Relaxed surfaces of MoO3 (P21/m)

Miller indices refer to the conventional cell with roughly a = 3.9 Å, b = 3.7 Å, c = 7.0 Å, beta = 103.8°. A slab's termination, or an adsorbate's site, needn't be the most stable one. Unless it was free, the lattice is the bulk crystal's, which may come from another functional.

A (001) slab (4 Mo and 12 O atoms), relaxed in r2SCAN+rVV10:
16
Lattice="3.6769 0 0 0 3.9059 0 0 0 27.6741" pbc="T T F"
O 2.758 3.77 7.277
Mo 2.758 3.605 8.935
O 2.758 1.872 9.158
O 0.919 3.905 9.473
O 2.758 3.904 11.305
O 0.919 2.03 11.613
Mo 0.919 0.301 11.839
O 0.919 0.139 13.5
O 2.758 2.109 14.174
Mo 2.758 1.947 15.836
O 2.758 0.217 16.061
O 0.919 2.25 16.369
O 2.758 2.248 18.202
O 0.919 0.376 18.516
Mo 0.919 2.548 18.739
O 0.919 2.384 20.397

A (001) slab (6 Mo and 18 O atoms), relaxed in r2SCAN+rVV10 with the first 10 atoms held:
24
Lattice="3.6769 0 0 0 3.9059 0 0 0 34.5535" pbc="T T F"
O 0.919 0.139 13.505
O 2.758 2.108 14.169
Mo 2.758 1.943 15.831
O 2.758 0.214 16.054
O 0.919 2.248 16.365
O 2.758 2.247 18.189
O 0.919 0.375 18.5
Mo 0.919 2.552 18.723
O 0.919 2.387 20.384
O 2.758 0.45 21.049
O 2.758 3.77 7.282
Mo 2.758 3.606 8.94
O 2.758 1.872 9.162
O 0.919 0 9.477
O 2.758 3.904 11.309
O 0.919 2.031 11.617
Mo 0.919 0.302 11.843
Mo 2.758 0.287 22.71
O 2.758 2.464 22.937
O 0.919 0.59 23.244
O 2.758 0.589 25.077
O 0.919 2.623 25.391
Mo 0.919 0.889 25.614
O 0.919 0.725 27.272
